Relaxed structures from a DFT study of P on C's site at the double Shockley stacking fault (6,2) on (0001) in SiC (P63mc); 4H polytype

They can include metastable forms, forms that only their symmetry keeps from distorting, and reference structures, such as a clean host or a free molecule. Many lattices were held, and may come from another functional. Learned potentials proposed many of the starting structures, and made any amorphous part.

A periodic cell with the fault and a point defect at one site (143 C, 1 P and 144 Si atoms, charge +1), relaxed in r2SCAN:
288
Lattice="9.2277 -5.3276 0 0 10.6552 0 -1.538 0.8879 30.1994" pbc="T T T"
Si 4.614 -2.664 0.011
Si 7.69 -2.664 0.011
Si 0.001 0 0.011
Si 3.076 0 0.011
Si 6.152 0 0.011
Si 1.538 2.663 0.011
Si 4.614 2.664 0.011
Si 7.69 2.664 0.011
Si 0.001 5.327 0.011
Si 3.076 5.327 0.011
Si 6.152 5.327 0.011
Si 1.538 7.991 0.011
C 4.615 -2.665 1.894
C 7.691 -2.665 1.894
C 0.001 -0.001 1.894
C 3.077 -0.001 1.894
C 6.153 -0.001 1.894
C 1.539 2.663 1.894
C 4.615 2.663 1.894
C 7.691 2.663 1.894
C 0.001 5.327 1.894
C 3.077 5.327 1.894
C 6.153 5.327 1.894
C 1.539 7.991 1.894
Si 7.691 -4.44 2.523
Si 3.077 -1.777 2.523
Si 6.153 -1.777 2.523
Si 1.539 0.887 2.523
Si 4.615 0.887 2.523
Si 7.691 0.887 2.523
Si 0.001 3.551 2.523
Si 3.077 3.551 2.523
Si 6.153 3.551 2.523
Si 1.539 6.215 2.523
Si 4.615 6.215 2.523
Si 0.001 8.879 2.523
C 7.691 -4.441 4.415
C 3.077 -1.777 4.414
C 6.153 -1.777 4.414
C 1.539 0.887 4.415
C 4.615 0.887 4.414
C 7.691 0.887 4.414
C 0.001 3.551 4.415
C 3.077 3.551 4.414
C 6.153 3.551 4.414
C 1.539 6.215 4.414
C 4.615 6.215 4.414
C 0.001 8.878 4.414
Si 4.615 -2.665 5.034
Si 7.691 -2.664 5.034
Si 0.001 -0.001 5.034
Si 3.077 -0.001 5.034
Si 6.153 -0.001 5.034
Si 1.539 2.663 5.034
Si 4.615 2.663 5.033
Si 7.691 2.663 5.034
Si 0.001 5.327 5.034
Si 3.077 5.327 5.034
Si 6.153 5.327 5.034
Si 1.539 7.991 5.033
C 7.69 -2.664 6.921
C 0 -0.001 6.921
C 3.077 -0.001 6.921
C 6.152 0 6.921
C 1.539 2.663 6.921
C 4.614 2.663 6.92
C 7.689 2.663 6.921
C 0 5.328 6.921
C 3.076 5.327 6.921
C 6.151 5.327 6.921
C 1.539 7.991 6.92
C 4.614 7.99 6.921
Si 6.151 -3.553 7.545
Si 1.539 -0.889 7.546
Si 4.616 -0.89 7.545
Si 7.69 -0.888 7.546
Si 0 1.775 7.545
Si 3.077 1.775 7.546
Si 6.152 1.775 7.547
Si 1.538 4.44 7.546
Si 4.612 4.438 7.545
Si 7.689 4.439 7.546
Si 0 7.105 7.545
Si 3.076 7.103 7.547
C 1.54 -0.889 9.441
C 4.618 -0.891 9.44
C 7.69 -0.887 9.441
C 0 1.775 9.441
C 3.077 1.774 9.441
C 6.152 1.775 9.444
C 1.538 4.441 9.441
C 4.61 4.437 9.44
C 7.688 4.438 9.441
C 0 7.107 9.44
C 3.076 7.103 9.444
C 6.151 7.101 9.441
Si 7.688 -2.664 10.054
Si 3.082 -0.004 10.052
Si 6.153 -0.001 10.061
Si 1.54 2.664 10.054
Si 4.614 2.662 10.061
Si 7.69 2.664 10.061
Si 0 5.333 10.052
Si 3.075 5.327 10.061
Si 6.146 5.324 10.052
Si 1.539 7.992 10.061
Si 4.615 7.99 10.061
Si 0 10.653 10.053
C 7.689 -2.664 11.947
C 3.089 -0.008 11.94
C 1.54 2.664 11.947
C 0.001 5.341 11.94
C 6.14 5.319 11.94
C 0.001 10.652 11.947
C 6.155 -0.001 11.956
C 4.613 2.661 11.956
C 7.689 2.665 11.956
C 3.074 5.327 11.956
C 1.539 7.992 11.956
C 4.615 7.988 11.956
Si 1.557 0.876 12.539
Si 0 3.573 12.539
Si 7.671 6.204 12.539
Si 3.079 -1.779 12.575
Si 6.151 -1.776 12.574
Si 4.617 0.885 12.575
Si 7.69 0.89 12.575
Si 6.15 3.549 12.575
Si 3.077 3.551 12.575
Si 1.539 6.218 12.575
Si 4.611 6.213 12.575
Si 0 8.877 12.575
C 1.566 0.871 14.43
C 0 3.582 14.43
C 7.663 6.199 14.43
C 3.078 -1.778 14.472
C 6.15 -1.776 14.473
C 4.616 0.886 14.472
C 7.691 0.889 14.472
C 6.151 3.55 14.472
C 3.079 3.552 14.473
C 1.538 6.216 14.472
C 4.613 6.213 14.472
C 0.001 8.876 14.473
Si 0.001 1.775 14.84
Si 4.612 -0.887 15.1
Si 7.68 -0.883 15.091
Si 3.087 1.78 15.092
Si 6.153 1.775 15.096
Si 1.549 4.445 15.092
Si 4.618 4.44 15.1
Si 7.69 4.427 15.091
Si 0.001 7.099 15.1
Si 3.077 7.102 15.096
Si 6.142 7.108 15.092
Si 1.539 9.755 15.092
C 4.609 -0.886 16.994
C 7.665 -0.847 16.994
P 0 1.775 16.987
C 3.125 1.776 16.994
C 6.153 1.774 16.989
C 4.62 4.442 16.994
C 7.667 4.395 16.994
C 1.564 4.48 16.994
C 0.001 7.096 16.994
C 3.077 7.102 16.99
C 6.103 7.103 16.994
C 1.562 9.723 16.994
Si 3.08 -0.003 17.635
Si 6.128 0.024 17.629
Si 7.68 2.628 17.629
Si 4.649 2.671 17.629
Si 0 5.331 17.635
Si 6.149 5.324 17.634
Si 3.101 5.352 17.629
Si 1.549 7.956 17.629
Si 4.58 7.999 17.629
Si 7.485 -2.547 17.712
Si 1.744 2.781 17.712
Si 0.001 10.417 17.712
C 4.608 -2.661 19.517
C 3.075 0 19.516
C 6.145 0.002 19.517
C 4.62 2.667 19.517
C 7.691 2.656 19.517
C 0 5.326 19.516
C 3.083 5.329 19.517
C 6.153 5.327 19.516
C 1.537 7.983 19.517
C 7.664 -2.65 19.558
C 1.564 2.678 19.558
C 0 10.625 19.558
Si 6.127 -1.762 20.181
Si 1.547 0.882 20.159
Si 4.612 0.892 20.153
Si 7.687 0.883 20.153
Si 6.157 3.55 20.153
Si 0 3.561 20.159
Si 3.101 3.565 20.182
Si 1.541 6.211 20.153
Si 4.616 6.219 20.153
Si 7.681 6.209 20.159
Si 0 8.85 20.182
Si 3.071 8.878 20.153
C 7.689 -4.44 22.035
C 6.142 -1.771 22.048
C 1.538 0.887 22.034
C 4.611 0.889 22.033
C 7.689 0.885 22.033
C -0.001 3.552 22.035
C 3.084 3.557 22.049
C 6.154 3.552 22.033
C 1.538 6.213 22.033
C 4.615 6.217 22.033
C 0 8.869 22.049
C 3.073 8.88 22.033
Si 6.15 -3.551 22.674
Si 4.607 -0.884 22.677
Si 7.687 -0.888 22.674
Si -0.001 1.775 22.671
Si 3.077 1.777 22.674
Si 6.151 1.775 22.67
Si 1.539 4.44 22.674
Si 4.62 4.443 22.677
Si 7.69 4.437 22.674
Si -0.001 7.095 22.677
Si 3.075 7.103 22.67
Si 1.537 9.765 22.674
C 6.151 -3.551 24.558
C 1.537 -0.888 24.558
C 4.61 -0.886 24.56
C 7.689 -0.888 24.558
C -0.001 1.776 24.555
C 3.075 1.776 24.558
C 6.151 1.776 24.556
C 1.537 4.44 24.558
C 4.616 4.442 24.56
C 7.689 4.44 24.558
C -0.001 7.1 24.56
C 3.075 7.104 24.556
Si 7.689 -4.439 25.186
Si 3.074 -1.776 25.187
Si 6.15 -1.775 25.186
Si 1.537 0.888 25.186
Si 4.613 0.889 25.187
Si 7.689 0.887 25.187
Si -0.001 3.552 25.186
Si 3.076 3.553 25.186
Si 6.152 3.552 25.187
Si 1.538 6.215 25.187
Si 4.614 6.217 25.187
Si 0 8.878 25.186
C 7.69 -4.44 27.065
C 3.075 -1.776 27.066
C 6.151 -1.776 27.065
C 1.538 0.888 27.065
C 4.614 0.888 27.066
C 7.689 0.888 27.066
C 0 3.552 27.065
C 3.076 3.552 27.065
C 6.152 3.552 27.066
C 1.538 6.215 27.066
C 4.614 6.216 27.066
C 0 8.879 27.065
Si 4.614 -2.664 27.699
Si 7.69 -2.664 27.698
Si 0 0 27.698
Si 3.076 0 27.698
Si 6.151 0 27.699
Si 1.538 2.664 27.698
Si 4.614 2.664 27.699
Si 7.69 2.664 27.699
Si 0 5.327 27.699
Si 3.076 5.328 27.699
Si 6.152 5.328 27.699
Si 1.538 7.991 27.699
C 4.614 -2.664 29.586
C 7.69 -2.664 29.586
C 0 0 29.586
C 3.076 0 29.586
C 6.152 0 29.586
C 1.538 2.664 29.586
C 4.614 2.664 29.586
C 7.69 2.663 29.586
C 0 5.327 29.586
C 3.076 5.327 29.586
C 6.152 5.328 29.586
C 1.538 7.991 29.586

A periodic cell with the fault and a point defect at one site (143 C, 1 P and 144 Si atoms, charge +1), relaxed in r2SCAN:
288
Lattice="9.2277 -5.3276 0 0 10.6552 0 -1.538 0.8879 30.1994" pbc="T T T"
Si 4.614 -2.664 0.005
Si 7.69 -2.664 0.005
Si 0 0 0.006
Si 3.076 0 0.006
Si 6.152 0 0.005
Si 1.538 2.663 0.006
Si 4.614 2.663 0.005
Si 7.69 2.664 0.005
Si 0 5.327 0.005
Si 3.076 5.327 0.005
Si 6.152 5.327 0.005
Si 1.538 7.991 0.005
C 4.614 -2.664 1.891
C 7.69 -2.664 1.891
C 0.001 0 1.891
C 3.077 0 1.892
C 6.152 0 1.891
C 1.539 2.663 1.892
C 4.615 2.663 1.891
C 7.69 2.663 1.891
C 0.001 5.327 1.891
C 3.077 5.327 1.891
C 6.153 5.327 1.891
C 1.539 7.991 1.891
Si 7.69 -4.44 2.518
Si 3.077 -1.776 2.518
Si 6.152 -1.776 2.518
Si 1.539 0.888 2.518
Si 4.615 0.888 2.518
Si 7.69 0.888 2.517
Si 0 3.551 2.518
Si 3.077 3.551 2.518
Si 6.153 3.551 2.518
Si 1.539 6.215 2.518
Si 4.614 6.215 2.517
Si 0.001 8.879 2.518
C 7.69 -4.44 4.412
C 3.076 -1.777 4.412
C 6.152 -1.776 4.411
C 1.538 0.888 4.412
C 4.615 0.888 4.412
C 7.69 0.888 4.409
C 0 3.552 4.412
C 3.077 3.552 4.412
C 6.152 3.552 4.411
C 1.538 6.215 4.411
C 4.614 6.215 4.409
C 0 8.879 4.412
Si 4.614 -2.665 5.028
Si 7.689 -2.663 5.029
Si 0 0 5.028
Si 3.077 0 5.028
Si 6.153 0 5.028
Si 1.538 2.664 5.028
Si 4.615 2.664 5.029
Si 7.69 2.663 5.028
Si -0.001 5.328 5.028
Si 3.077 5.328 5.028
Si 6.151 5.328 5.028
Si 1.538 7.991 5.029
C 7.688 -2.663 6.919
C 3.077 -0.001 6.918
C 6.154 0.001 6.917
C 1.537 2.666 6.918
C 4.615 2.665 6.919
C 7.688 2.662 6.917
C -0.002 5.33 6.917
C 3.077 5.33 6.917
C 6.149 5.328 6.917
C 1.537 7.99 6.919
C 4.614 7.989 6.917
C -0.002 10.655 6.918
Si 6.152 -3.552 7.544
Si 4.619 -0.891 7.536
Si 7.69 -0.887 7.544
Si -0.002 1.777 7.538
Si 3.077 1.777 7.538
Si 6.151 1.775 7.544
Si 1.537 4.447 7.536
Si 4.612 4.44 7.544
Si 7.683 4.437 7.536
Si -0.001 7.105 7.544
Si 3.076 7.104 7.544
Si 1.537 9.766 7.538
C 4.626 -0.895 9.429
C 7.692 -0.888 9.444
C -0.002 1.777 9.436
C 3.077 1.777 9.436
C 6.15 1.774 9.444
C 4.611 4.44 9.444
C 7.677 4.433 9.429
C 1.538 4.455 9.429
C -0.002 7.106 9.444
C 3.077 7.106 9.444
C 6.153 7.102 9.444
C 1.537 9.766 9.436
Si 3.095 -0.011 10.024
Si 1.538 2.686 10.024
Si -0.019 10.645 10.024
Si 4.617 -2.666 10.061
Si 7.688 -2.663 10.061
Si 6.155 -0.001 10.061
Si 4.615 2.665 10.06
Si 7.686 2.662 10.061
Si -0.001 5.331 10.061
Si 3.076 5.332 10.061
Si 6.148 5.326 10.061
Si 1.538 7.99 10.061
C 3.103 -0.016 11.915
C 1.538 2.695 11.915
C -0.027 10.64 11.915
C 4.616 -2.665 11.957
C 7.688 -2.663 11.958
C 6.153 -0.001 11.957
C 4.616 2.665 11.958
C 7.688 2.663 11.957
C 0 5.33 11.957
C 3.075 5.33 11.957
C 6.15 5.326 11.957
C 1.538 7.989 11.958
Si 1.538 0.888 12.326
Si 7.679 -4.434 12.577
Si 6.149 -1.774 12.586
Si 4.624 0.894 12.577
Si 7.69 0.888 12.582
Si -0.01 3.558 12.577
Si 3.086 3.558 12.577
Si 6.155 3.553 12.586
Si 1.538 6.212 12.586
Si 4.614 6.216 12.582
Si 0 8.868 12.577
Si 3.076 8.868 12.577
C 6.146 -1.773 14.48
P 1.538 0.888 14.473
C 4.663 0.889 14.479
C 7.69 0.888 14.475
C -0.025 3.593 14.479
C 3.102 3.593 14.479
C 6.158 3.555 14.48
C 1.538 6.209 14.48
C 4.614 6.215 14.475
C 7.641 6.217 14.479
C -0.023 8.836 14.479
C 3.1 8.836 14.479
Si 4.618 -0.89 15.12
Si 7.666 -0.862 15.115
Si 6.187 1.784 15.115
Si 1.538 4.444 15.12
Si 7.686 4.437 15.12
Si 4.639 4.465 15.115
Si -0.01 7.069 15.115
Si 3.086 7.069 15.115
Si 6.118 7.112 15.115
Si -0.205 1.894 15.198
Si 3.282 1.894 15.198
Si 1.538 9.53 15.198
C 6.147 -3.548 17.003
C 4.614 -0.888 17.002
C 7.684 -0.885 17.003
C -0.025 1.79 17.044
C 3.103 1.79 17.044
C 6.159 1.78 17.003
C 1.539 4.438 17.002
C 4.622 4.442 17.003
C 7.692 4.44 17.002
C 0.002 7.095 17.003
C 3.076 7.095 17.003
C 1.539 9.737 17.044
Si 3.086 -0.006 17.645
Si 6.151 0.004 17.639
Si 1.539 2.674 17.645
Si 7.696 2.662 17.639
Si -0.002 5.323 17.639
Si 3.081 5.323 17.639
Si 6.155 5.332 17.639
Si 4.61 7.99 17.639
Si -0.008 10.649 17.645
Si 7.666 -2.65 17.668
Si 4.64 2.677 17.668
Si 1.539 7.962 17.668
C 4.613 -2.664 19.52
C 7.682 -2.659 19.536
C 0.001 -0.001 19.522
C 3.078 -0.001 19.522
C 6.151 0.001 19.52
C 1.539 2.663 19.522
C 4.624 2.668 19.536
C 7.694 2.664 19.52
C 0.001 5.324 19.52
C 3.078 5.324 19.52
C 6.155 5.329 19.52
C 1.539 7.98 19.536
Si 7.69 -4.439 20.156
Si 6.146 -1.772 20.16
Si 1.539 0.887 20.153
Si 4.617 0.888 20.156
Si 7.691 0.887 20.151
Si 0 3.552 20.156
Si 3.079 3.552 20.156
Si 6.16 3.555 20.159
Si 1.539 6.207 20.16
Si 4.615 6.215 20.151
Si 0.002 8.877 20.156
Si 3.077 8.877 20.156
C 7.69 -4.44 22.034
C 3.076 -1.776 22.034
C 6.149 -1.774 22.036
C 1.538 0.888 22.032
C 4.614 0.888 22.034
C 7.69 0.888 22.031
C 0.001 3.551 22.034
C 3.076 3.551 22.034
C 6.155 3.553 22.036
C 1.538 6.212 22.036
C 4.614 6.215 22.031
C 0.001 8.879 22.034
Si 6.152 -3.552 22.668
Si 1.538 -0.888 22.668
Si 4.613 -0.887 22.671
Si 7.689 -0.888 22.668
Si 0 1.776 22.668
Si 3.076 1.775 22.668
Si 6.153 1.776 22.668
Si 1.538 4.438 22.671
Si 4.615 4.44 22.668
Si 7.692 4.44 22.671
Si 0 7.102 22.668
Si 3.076 7.102 22.668
C 6.152 -3.552 24.554
C 1.538 -0.888 24.554
C 4.613 -0.888 24.556
C 7.69 -0.888 24.554
C 0 1.776 24.554
C 3.076 1.776 24.554
C 6.152 1.776 24.554
C 1.538 4.439 24.556
C 4.614 4.44 24.554
C 7.691 4.44 24.556
C 0 7.103 24.554
C 3.076 7.103 24.554
Si 7.69 -4.44 25.181
Si 3.076 -1.776 25.181
Si 6.152 -1.776 25.18
Si 1.538 0.888 25.18
Si 4.614 0.888 25.181
Si 7.69 0.888 25.18
Si 0 3.551 25.181
Si 3.076 3.551 25.181
Si 6.152 3.551 25.18
Si 1.538 6.215 25.18
Si 4.614 6.215 25.18
Si 0.001 8.879 25.181
C 7.69 -4.44 27.062
C 3.076 -1.776 27.062
C 6.152 -1.776 27.062
C 1.538 0.888 27.062
C 4.614 0.888 27.062
C 7.69 0.887 27.062
C 0 3.551 27.062
C 3.076 3.551 27.062
C 6.152 3.551 27.062
C 1.538 6.215 27.062
C 4.614 6.215 27.062
C 0 8.879 27.062
Si 4.614 -2.664 27.693
Si 7.69 -2.664 27.693
Si 0 0 27.693
Si 3.076 0 27.693
Si 6.152 0 27.693
Si 1.538 2.663 27.693
Si 4.614 2.663 27.693
Si 7.69 2.663 27.693
Si 0 5.327 27.693
Si 3.076 5.327 27.693
Si 6.152 5.327 27.693
Si 1.538 7.991 27.693
C 4.614 -2.664 29.583
C 7.69 -2.664 29.583
C 0 0 29.583
C 3.076 0 29.583
C 6.152 0 29.583
C 1.538 2.663 29.583
C 4.614 2.663 29.583
C 7.69 2.663 29.583
C 0 5.327 29.583
C 3.076 5.327 29.583
C 6.152 5.327 29.583
C 1.538 7.991 29.583

A periodic cell with the fault and a point defect at one site (143 C, 1 P and 144 Si atoms, charge +1), relaxed in r2SCAN:
288
Lattice="9.2277 -5.3276 0 0 10.6552 0 -1.538 0.8879 30.1994" pbc="T T T"
Si 4.614 -2.664 0.017
Si 7.69 -2.664 0.017
Si 0 0 0.016
Si 3.076 0 0.016
Si 6.151 0 0.016
Si 1.538 2.663 0.016
Si 4.613 2.663 0.016
Si 7.689 2.663 0.017
Si 0 5.327 0.017
Si 3.076 5.327 0.016
Si 6.152 5.327 0.017
Si 1.538 7.991 0.017
C 4.614 -2.664 1.898
C 7.691 -2.665 1.898
C 0.001 -0.001 1.897
C 3.077 -0.001 1.897
C 6.152 -0.001 1.897
C 1.539 2.663 1.897
C 4.614 2.663 1.897
C 7.69 2.663 1.898
C 0.001 5.327 1.898
C 3.077 5.327 1.898
C 6.152 5.327 1.898
C 1.539 7.991 1.898
Si 7.69 -4.441 2.529
Si 3.077 -1.777 2.529
Si 6.153 -1.777 2.529
Si 1.539 0.887 2.528
Si 4.614 0.887 2.529
Si 7.69 0.887 2.529
Si 0.001 3.551 2.529
Si 3.077 3.551 2.528
Si 6.152 3.551 2.529
Si 1.539 6.215 2.529
Si 4.615 6.215 2.529
Si 0.001 8.879 2.529
C 7.691 -4.441 4.418
C 3.077 -1.777 4.418
C 6.153 -1.777 4.418
C 1.539 0.887 4.418
C 4.615 0.887 4.418
C 7.691 0.887 4.418
C 0.001 3.551 4.418
C 3.077 3.551 4.418
C 6.153 3.551 4.418
C 1.539 6.215 4.418
C 4.615 6.215 4.418
C 0.001 8.878 4.418
Si 4.615 -2.665 5.04
Si 7.691 -2.665 5.04
Si 0.001 -0.001 5.04
Si 3.077 -0.001 5.04
Si 6.153 -0.001 5.04
Si 1.539 2.663 5.04
Si 4.615 2.663 5.04
Si 7.691 2.663 5.04
Si 0.001 5.327 5.04
Si 3.077 5.327 5.04
Si 6.153 5.327 5.04
Si 1.539 7.991 5.04
C 4.615 -2.664 6.925
C 7.69 -2.664 6.925
C 0.001 -0.001 6.925
C 3.077 -0.001 6.925
C 6.153 -0.001 6.925
C 1.539 2.663 6.925
C 4.615 2.663 6.925
C 7.691 2.663 6.925
C 0.001 5.327 6.925
C 3.077 5.327 6.925
C 6.152 5.327 6.925
C 1.539 7.991 6.925
Si 6.152 -3.552 7.552
Si 1.539 -0.888 7.552
Si 4.615 -0.889 7.552
Si 7.691 -0.889 7.552
Si 0 1.775 7.552
Si 3.077 1.775 7.552
Si 6.153 1.775 7.552
Si 1.539 4.44 7.552
Si 4.614 4.439 7.552
Si 7.69 4.439 7.552
Si 0.001 7.103 7.552
Si 3.077 7.103 7.552
C 6.152 -3.552 9.446
C 1.539 -0.887 9.444
C 4.615 -0.888 9.446
C 7.691 -0.889 9.444
C 0 1.776 9.445
C 3.077 1.776 9.445
C 6.153 1.775 9.446
C 1.539 4.44 9.445
C 4.614 4.439 9.444
C 7.69 4.439 9.446
C 0.001 7.104 9.446
C 3.077 7.104 9.446
Si 4.615 -2.664 10.065
Si 7.69 -2.664 10.063
Si 0.001 -0.001 10.063
Si 3.077 -0.001 10.063
Si 6.155 -0.001 10.063
Si 1.539 2.664 10.062
Si 4.615 2.663 10.063
Si 7.691 2.664 10.065
Si 0.001 5.328 10.063
Si 3.077 5.328 10.063
Si 6.151 5.326 10.063
Si 1.539 7.993 10.063
C 4.615 -2.664 11.957
C 7.69 -2.665 11.953
C 3.079 -0.001 11.953
C 6.157 -0.003 11.952
C 1.539 2.663 11.953
C 4.616 2.662 11.953
C 7.691 2.664 11.957
C 0.001 5.329 11.953
C 3.077 5.329 11.953
C 6.149 5.325 11.952
C 1.539 7.995 11.952
C 0 10.654 11.953
Si 3.077 -1.775 12.576
Si 6.153 -1.777 12.576
Si 1.539 0.886 12.568
Si 4.621 0.884 12.566
Si 7.692 0.887 12.575
Si 0 3.552 12.568
Si 3.078 3.552 12.568
Si 6.152 3.551 12.576
Si 1.539 6.222 12.567
Si 4.614 6.215 12.576
Si 7.685 6.212 12.566
Si 0.001 8.88 12.576
C 3.078 -1.774 14.471
C 6.154 -1.779 14.471
C 1.54 0.886 14.462
C 4.628 0.88 14.455
C 7.694 0.887 14.471
C 6.152 3.549 14.471
C 0 3.552 14.462
C 3.079 3.552 14.462
C 1.539 6.229 14.455
C 4.613 6.215 14.471
C 7.679 6.207 14.455
C 0 8.881 14.471
Si 1.539 -0.89 15.089
Si 4.618 -0.89 15.089
Si 7.69 -0.888 15.089
Si -0.017 1.764 15.053
Si 3.096 1.764 15.053
Si 6.156 1.774 15.089
Si 4.616 4.44 15.089
Si 7.688 4.437 15.089
Si 1.539 4.461 15.053
Si 0.001 7.106 15.089
Si 3.077 7.106 15.089
Si 6.15 7.101 15.089
C -0.026 1.759 16.944
C 3.104 1.76 16.944
C 1.539 4.47 16.944
C 4.617 -0.889 16.986
C 7.689 -0.888 16.987
C 6.155 1.774 16.986
C 4.617 4.44 16.987
C 7.689 4.438 16.986
C 0.002 7.105 16.986
C 3.077 7.105 16.986
C 6.151 7.101 16.986
C 1.539 9.764 16.987
Si 1.539 2.663 17.355
Si 4.615 -2.665 17.61
Si 7.68 -2.659 17.606
Si 3.077 -0.012 17.606
Si 6.15 0.001 17.614
Si 4.625 2.669 17.606
Si 7.691 2.663 17.61
Si -0.009 5.333 17.606
Si 3.087 5.333 17.606
Si 6.156 5.329 17.614
Si 1.539 7.987 17.614
Si 0.001 10.643 17.606
C 4.614 -2.664 19.503
C 7.64 -2.663 19.507
C 3.1 -0.044 19.508
C 6.146 0.003 19.508
P 1.538 2.663 19.502
C 4.664 2.664 19.508
C 7.69 2.663 19.503
C 6.158 5.33 19.508
C -0.026 5.369 19.507
C 3.101 5.37 19.508
C 1.538 7.984 19.508
C -0.024 10.612 19.508
Si 6.117 -1.768 20.142
Si 4.618 0.885 20.149
Si 7.665 0.914 20.142
Si 6.187 3.56 20.142
Si 1.538 6.22 20.148
Si 4.638 6.241 20.142
Si 7.686 6.213 20.148
Si -0.01 8.845 20.142
Si 3.086 8.845 20.142
Si 1.538 0.65 20.225
Si -0.206 3.67 20.225
Si 3.282 3.67 20.225
C 7.689 -4.44 22.029
C 6.145 -1.772 22.03
C 4.612 0.888 22.029
C 7.682 0.891 22.03
C 6.157 3.556 22.03
C 1.537 6.215 22.029
C 4.619 6.219 22.03
C 0 8.872 22.03
C 3.074 8.872 22.03
C 1.537 0.858 22.07
C -0.027 3.567 22.07
C 3.101 3.567 22.069
Si 6.152 -3.546 22.671
Si 4.608 -0.89 22.671
Si 7.664 -0.874 22.699
Si -0.01 1.771 22.675
Si 3.084 1.771 22.675
Si 6.15 1.781 22.671
Si 1.537 4.45 22.676
Si 7.694 4.438 22.671
Si 4.638 4.454 22.699
Si -0.005 7.1 22.671
Si 3.079 7.1 22.671
Si 1.537 9.739 22.699
C 6.152 -3.549 24.557
C 4.609 -0.888 24.557
C 7.68 -0.883 24.572
C -0.001 1.776 24.557
C 3.074 1.776 24.557
C 6.149 1.779 24.557
C 1.537 4.439 24.557
C 4.621 4.445 24.573
C 7.692 4.44 24.557
C -0.003 7.101 24.557
C 3.076 7.101 24.557
C 1.537 9.758 24.572
Si 7.689 -4.439 25.189
Si 6.146 -1.775 25.194
Si 1.537 0.886 25.19
Si 4.612 0.888 25.189
Si 7.686 0.892 25.194
Si -0.003 3.553 25.19
Si 3.077 3.553 25.19
Si 6.156 3.552 25.194
Si 1.537 6.215 25.189
Si 4.616 6.22 25.194
Si -0.003 8.875 25.194
Si 3.077 8.875 25.194
C 7.689 -4.44 27.067
C 6.149 -1.776 27.071
C 1.537 0.887 27.067
C 4.613 0.888 27.067
C 7.688 0.889 27.07
C -0.001 3.552 27.067
C 3.076 3.552 27.067
C 6.153 3.551 27.071
C 1.537 6.215 27.067
C 4.614 6.217 27.071
C -0.002 8.878 27.071
C 3.076 8.878 27.071
Si 4.613 -2.664 27.708
Si 7.689 -2.664 27.703
Si 3.075 -0.001 27.703
Si 6.151 0 27.704
Si 1.537 2.664 27.702
Si 4.614 2.664 27.703
Si 7.689 2.663 27.707
Si -0.001 5.328 27.703
Si 3.076 5.328 27.703
Si 6.152 5.328 27.704
Si 1.537 7.99 27.704
Si -0.001 10.655 27.703
C 4.614 -2.664 29.592
C 7.689 -2.664 29.589
C 0 -0.001 29.589
C 3.076 0 29.589
C 6.151 0 29.59
C 1.538 2.663 29.588
C 4.614 2.663 29.589
C 7.689 2.663 29.591
C 0 5.327 29.589
C 3.076 5.327 29.589
C 6.152 5.327 29.59
C 1.538 7.991 29.59
